Relaxed crystal structures

NaCuFeF6 (C2), relaxed in r2SCAN:
{"group": "C2", "cell": {"a": 5.417, "b": 8.822, "c": 4.824, "beta": 92.36}, "sites": [["Na", "2a", 0, 0.989, 0], ["Fe", "2b", 0, 0.3214, 0.5], ["Cu", "2b", 0, 0.6618, 0.5], ["F", "4c", 0.1372, 0.4959, 0.7149], ["F", "4c", 0.6876, 0.3155, 0.7002], ["F", "4c", 0.1546, 0.1808, 0.742]]}

LiCuFeF6 (P42nm), relaxed in r2SCAN:
{"group": "P4_2nm", "cell": {"a": 4.732, "c": 8.859}, "sites": [["Li", "2a", 0, 0, 0], ["Fe", "2a", 0, 0, 0.3305], ["Cu", "2a", 0, 0, 0.6692], ["F", "4c", 0.3107, 0.3107, -0.0003], ["F", "4c", 0.2981, 0.2981, 0.3292], ["F", "4c", 0.312, 0.312, 0.6714]]}

LiCuFeF6 (C2), relaxed in r2SCAN:
{"group": "C2", "cell": {"a": 5.315, "b": 8.592, "c": 4.464, "beta": 91.88}, "sites": [["Li", "2a", 0, 0.995, 0], ["Fe", "2b", 0, 0.312, 0.5], ["Cu", "2b", 0, 0.6537, 0.5], ["F", "4c", 0.1497, 0.4859, 0.7328], ["F", "4c", 0.6813, 0.3136, 0.7199], ["F", "4c", 0.146, 0.1586, 0.753]]}

AgCuFeF6 (C2), relaxed in r2SCAN:
{"group": "C2", "cell": {"a": 5.476, "b": 8.924, "c": 5.035, "beta": 92.07}, "sites": [["Ag", "2a", 0, 0.989, 0], ["Fe", "2b", 0, 0.3256, 0.5], ["Cu", "2b", 0, 0.6648, 0.5], ["F", "4c", 0.1292, 0.5, 0.7069], ["F", "4c", 0.6899, 0.3153, 0.6909], ["F", "4c", 0.1568, 0.19, 0.736]]}
